Relaxed structures from a DFT study of an ordered alloy with Si on 1 of 2 Ge sites in Ge (Fd-3m); neutral GeSi cell of symmetry F-43m, in shear on (111) along [11-2]

They can include metastable forms, forms that only their symmetry keeps from distorting, and reference structures, such as a clean host or a free molecule. Many lattices were held, and may come from another functional.

The crystal with its guest (GeSi), relaxed in r2SCAN with the lattice free:
{"group": "F-43m", "cell": {"a": 5.546}, "sites": [["Ge", "4d", 0.25, 0.25, 0.75], ["Si", "4a", 0, 0, 0]]}

The crystal with its guest (GeSi), relaxed in r2SCAN with its shear strain held at 1.4% and its other strains free:
{"group": "Cm", "cell": {"a": 6.763, "b": 3.927, "c": 3.946, "beta": 125.52}, "sites": [["Ge", "2a", 0.2503, 0.5, 0.2506], ["Si", "2a", 0.4997, 0.5, 0.9994]]}

The crystal with its guest (GeSi), relaxed in r2SCAN with its shear strain held at 3.5% and its other strains free:
{"group": "Cm", "cell": {"a": 6.721, "b": 3.936, "c": 3.983, "beta": 125.94}, "sites": [["Ge", "2a", 0.2508, 0.5, 0.2514], ["Si", "2a", 0.4992, 0.5, 0.9986]]}

The crystal with its guest (GeSi), relaxed in r2SCAN with its shear strain held at 7% and its other strains free:
{"group": "Cm", "cell": {"a": 6.657, "b": 3.951, "c": 4.045, "beta": 126.75}, "sites": [["Ge", "2a", 0.2516, 0.5, 0.2525], ["Si", "2a", 0.4984, 0.5, 0.9975]]}

The crystal with its guest (GeSi), relaxed in r2SCAN with its shear strain held at 10.5% and its other strains free:
{"group": "Cm", "cell": {"a": 6.602, "b": 3.967, "c": 4.108, "beta": 127.67}, "sites": [["Ge", "2a", 0.2525, 0.5, 0.2536], ["Si", "2a", 0.4975, 0.5, 0.9964]]}

The crystal with its guest (GeSi), relaxed in r2SCAN with its shear strain held at 14% and its other strains free:
{"group": "Cm", "cell": {"a": 6.552, "b": 3.983, "c": 4.171, "beta": 128.67}, "sites": [["Ge", "2a", 0.2536, 0.5, 0.2547], ["Si", "2a", 0.4964, 0.5, 0.9953]]}

The crystal with its guest (GeSi), relaxed in r2SCAN with its shear strain held at 17.5% and its other strains free:
{"group": "Cm", "cell": {"a": 6.508, "b": 4.0, "c": 4.233, "beta": 129.75}, "sites": [["Ge", "2a", 0.2549, 0.5, 0.256], ["Si", "2a", 0.4951, 0.5, 0.994]]}

The crystal with its guest (GeSi), relaxed in r2SCAN with its shear strain held at 21% and its other strains free:
{"group": "Cm", "cell": {"a": 6.471, "b": 4.014, "c": 4.295, "beta": 130.88}, "sites": [["Ge", "2a", 0.2564, 0.5, 0.2573], ["Si", "2a", 0.4936, 0.5, 0.9927]]}

The crystal with its guest (GeSi), relaxed in r2SCAN with its shear strain held at 24.5% and its other strains free:
{"group": "Cm", "cell": {"a": 6.441, "b": 4.026, "c": 4.358, "beta": 132.04}, "sites": [["Ge", "2a", 0.2583, 0.5, 0.2591], ["Si", "2a", 0.4917, 0.5, 0.9909]]}

The crystal with its guest (GeSi), relaxed in r2SCAN with its shear strain held at 28% and its other strains free:
{"group": "Cm", "cell": {"a": 6.413, "b": 4.039, "c": 4.42, "beta": 133.22}, "sites": [["Ge", "2a", 0.2604, 0.5, 0.2609], ["Si", "2a", 0.4896, 0.5, 0.9891]]}

The crystal with its guest (GeSi), relaxed in r2SCAN with its shear strain held at 35% and its other strains free:
{"group": "Cm", "cell": {"a": 6.344, "b": 4.076, "c": 4.446, "beta": 134.36}, "sites": [["Ge", "2a", 0.4998, 0, 0.7353], ["Si", "2a", 0.0002, 0, 0.0147]]}

The crystal with its guest (GeSi), relaxed in r2SCAN with its shear strain held at 38.5% and its other strains free:
{"group": "Cm", "cell": {"a": 6.311, "b": 4.075, "c": 4.348, "beta": 133.16}, "sites": [["Ge", "2a", 0.4995, 0, 0.7313], ["Si", "2a", 0.0005, 0, 0.0187]]}

The crystal with its guest (GeSi), relaxed in r2SCAN with its shear strain held at 31.5% and its other strains free:
{"group": "Cm", "cell": {"a": 6.383, "b": 4.058, "c": 4.477, "beta": 134.43}, "sites": [["Ge", "2a", 0.2623, 0.5, 0.2625], ["Si", "2a", 0.4877, 0.5, 0.9875]]}

The crystal with its guest (GeSi), relaxed in PBEsol with the lattice free:
{"group": "F-43m", "cell": {"a": 5.541}, "sites": [["Ge", "4a", 0, 0, 0], ["Si", "4d", 0.25, 0.25, 0.75]]}

The crystal with its guest (GeSi), relaxed in PBEsol with its shear strain held at 1.4% and its other strains free:
{"group": "Cm", "cell": {"a": 6.756, "b": 3.924, "c": 3.942, "beta": 125.52}, "sites": [["Ge", "2a", 0.2503, 0.5, 0.2506], ["Si", "2a", 0.4997, 0.5, 0.9994]]}

The crystal with its guest (GeSi), relaxed in PBEsol with its shear strain held at 3.5% and its other strains free:
{"group": "Cm", "cell": {"a": 6.714, "b": 3.933, "c": 3.979, "beta": 125.95}, "sites": [["Ge", "2a", 0.2508, 0.5, 0.2514], ["Si", "2a", 0.4992, 0.5, 0.9986]]}

The crystal with its guest (GeSi), relaxed in PBEsol with its shear strain held at 7% and its other strains free:
{"group": "Cm", "cell": {"a": 6.649, "b": 3.949, "c": 4.04, "beta": 126.77}, "sites": [["Ge", "2a", 0.2517, 0.5, 0.2526], ["Si", "2a", 0.4983, 0.5, 0.9974]]}

The crystal with its guest (GeSi), relaxed in PBEsol with its shear strain held at 10.5% and its other strains free:
{"group": "Cm", "cell": {"a": 6.592, "b": 3.964, "c": 4.102, "beta": 127.7}, "sites": [["Ge", "2a", 0.2528, 0.5, 0.254], ["Si", "2a", 0.4972, 0.5, 0.996]]}

The crystal with its guest (GeSi), relaxed in PBEsol with its shear strain held at 14% and its other strains free:
{"group": "Cm", "cell": {"a": 6.541, "b": 3.981, "c": 4.163, "beta": 128.72}, "sites": [["Ge", "2a", 0.254, 0.5, 0.2552], ["Si", "2a", 0.496, 0.5, 0.9948]]}

The crystal with its guest (GeSi), relaxed in PBEsol with its shear strain held at 17.5% and its other strains free:
{"group": "Cm", "cell": {"a": 6.495, "b": 3.997, "c": 4.224, "beta": 129.8}, "sites": [["Ge", "2a", 0.2554, 0.5, 0.2565], ["Si", "2a", 0.4946, 0.5, 0.9935]]}

The crystal with its guest (GeSi), relaxed in PBEsol with its shear strain held at 21% and its other strains free:
{"group": "Cm", "cell": {"a": 6.458, "b": 4.008, "c": 4.285, "beta": 130.94}, "sites": [["Ge", "2a", 0.2573, 0.5, 0.2583], ["Si", "2a", 0.4927, 0.5, 0.9917]]}

The crystal with its guest (GeSi), relaxed in PBEsol with its shear strain held at 24.5% and its other strains free:
{"group": "Cm", "cell": {"a": 6.426, "b": 4.019, "c": 4.347, "beta": 132.09}, "sites": [["Ge", "2a", 0.2596, 0.5, 0.2604], ["Si", "2a", 0.4904, 0.5, 0.9896]]}

The crystal with its guest (GeSi), relaxed in PBEsol with its shear strain held at 28% and its other strains free:
{"group": "Cm", "cell": {"a": 6.387, "b": 4.038, "c": 4.403, "beta": 133.27}, "sites": [["Ge", "2a", 0.2615, 0.5, 0.262], ["Si", "2a", 0.4885, 0.5, 0.988]]}

The crystal with its guest (GeSi), relaxed in PBEsol with its shear strain held at 31.5% and its other strains free:
{"group": "Cm", "cell": {"a": 6.351, "b": 4.06, "c": 4.457, "beta": 134.48}, "sites": [["Ge", "2a", 0.2634, 0.5, 0.2635], ["Si", "2a", 0.4866, 0.5, 0.9865]]}

The crystal with its guest (GeSi), relaxed in PBEsol with its shear strain held at 35% and its other strains free:
{"group": "Cm", "cell": {"a": 6.318, "b": 4.064, "c": 4.424, "beta": 134.34}, "sites": [["Ge", "2a", 0.4998, 0, 0.733], ["Si", "2a", 0.0002, 0, 0.017]]}

The crystal with its guest (GeSi), relaxed in PBEsol with its shear strain held at 33.25% and its other strains free:
{"group": "Imm2", "cell": {"a": 4.065, "b": 4.487, "c": 4.476}, "sites": [["Ge", "2b", 0, 0.5, 0.7649], ["Si", "2a", 0, 0, 0.9851]]}

The crystal with its guest (GeSi), relaxed in PBEsol with its shear strain held at 29.79% and its other strains free:
{"group": "Cm", "cell": {"a": 6.368, "b": 4.049, "c": 4.43, "beta": 133.9}, "sites": [["Ge", "2a", 0.2624, 0.5, 0.2627], ["Si", "2a", 0.4876, 0.5, 0.9873]]}

The crystal with its guest (GeSi), relaxed in RPBE with the lattice free:
{"group": "F-43m", "cell": {"a": 5.639}, "sites": [["Ge", "4a", 0, 0, 0], ["Si", "4c", 0.25, 0.25, 0.25]]}

The crystal with its guest (GeSi), relaxed in RPBE with its shear strain held at 1.4% and its other strains free:
{"group": "Cm", "cell": {"a": 6.876, "b": 3.993, "c": 4.012, "beta": 125.52}, "sites": [["Ge", "2a", 0.2503, 0.5, 0.2505], ["Si", "2a", 0.4997, 0.5, 0.9995]]}

The crystal with its guest (GeSi), relaxed in RPBE with its shear strain held at 3.5% and its other strains free:
{"group": "Cm", "cell": {"a": 6.834, "b": 4.001, "c": 4.05, "beta": 125.94}, "sites": [["Ge", "2a", 0.2508, 0.5, 0.2513], ["Si", "2a", 0.4992, 0.5, 0.9987]]}

The crystal with its guest (GeSi), relaxed in RPBE with its shear strain held at 7% and its other strains free:
{"group": "Cm", "cell": {"a": 6.768, "b": 4.017, "c": 4.113, "beta": 126.75}, "sites": [["Ge", "2a", 0.2515, 0.5, 0.2524], ["Si", "2a", 0.4985, 0.5, 0.9976]]}

The crystal with its guest (GeSi), relaxed in RPBE with its shear strain held at 10.5% and its other strains free:
{"group": "Cm", "cell": {"a": 6.712, "b": 4.033, "c": 4.177, "beta": 127.66}, "sites": [["Ge", "2a", 0.2524, 0.5, 0.2534], ["Si", "2a", 0.4976, 0.5, 0.9966]]}

The crystal with its guest (GeSi), relaxed in RPBE with its shear strain held at 14% and its other strains free:
{"group": "Cm", "cell": {"a": 6.663, "b": 4.048, "c": 4.242, "beta": 128.67}, "sites": [["Ge", "2a", 0.2535, 0.5, 0.2546], ["Si", "2a", 0.4965, 0.5, 0.9954]]}

The crystal with its guest (GeSi), relaxed in RPBE with its shear strain held at 17.5% and its other strains free:
{"group": "Cm", "cell": {"a": 6.619, "b": 4.065, "c": 4.305, "beta": 129.74}, "sites": [["Ge", "2a", 0.2548, 0.5, 0.2559], ["Si", "2a", 0.4952, 0.5, 0.9941]]}

The crystal with its guest (GeSi), relaxed in RPBE with its shear strain held at 21% and its other strains free:
{"group": "Cm", "cell": {"a": 6.581, "b": 4.08, "c": 4.368, "beta": 130.87}, "sites": [["Ge", "2a", 0.2563, 0.5, 0.2573], ["Si", "2a", 0.4937, 0.5, 0.9927]]}

The crystal with its guest (GeSi), relaxed in RPBE with its shear strain held at 24.5% and its other strains free:
{"group": "Cm", "cell": {"a": 6.549, "b": 4.091, "c": 4.431, "beta": 132.04}, "sites": [["Ge", "2a", 0.2583, 0.5, 0.2591], ["Si", "2a", 0.4917, 0.5, 0.9909]]}

The crystal with its guest (GeSi), relaxed in RPBE with its shear strain held at 28% and its other strains free:
{"group": "Cm", "cell": {"a": 6.517, "b": 4.104, "c": 4.492, "beta": 133.22}, "sites": [["Ge", "2a", 0.2606, 0.5, 0.2611], ["Si", "2a", 0.4894, 0.5, 0.9889]]}

The crystal with its guest (GeSi), relaxed in RPBE with its shear strain held at 31.5% and its other strains free:
{"group": "Cm", "cell": {"a": 6.487, "b": 4.122, "c": 4.55, "beta": 134.44}, "sites": [["Ge", "2a", 0.2627, 0.5, 0.2628], ["Si", "2a", 0.4873, 0.5, 0.9872]]}

The crystal with its guest (GeSi), relaxed in RPBE with its shear strain held at 35% and its other strains free:
{"group": "Cm", "cell": {"a": 6.451, "b": 4.134, "c": 4.521, "beta": 134.36}, "sites": [["Ge", "2a", 0.4998, 0, 0.7345], ["Si", "2a", 0.0002, 0, 0.0155]]}

The crystal with its guest (GeSi), relaxed in RPBE with its shear strain held at 33.25% and its other strains free:
{"group": "Imm2", "cell": {"a": 4.131, "b": 4.58, "c": 4.575}, "sites": [["Ge", "2b", 0, 0.5, 0.7638], ["Si", "2a", 0, 0, 0.9862]]}

The crystal with its guest (GeSi), relaxed in RPBE with its shear strain held at 29.94% and its other strains free:
{"group": "Cm", "cell": {"a": 6.499, "b": 4.114, "c": 4.524, "beta": 133.9}, "sites": [["Ge", "2a", 0.2617, 0.5, 0.262], ["Si", "2a", 0.4883, 0.5, 0.988]]}
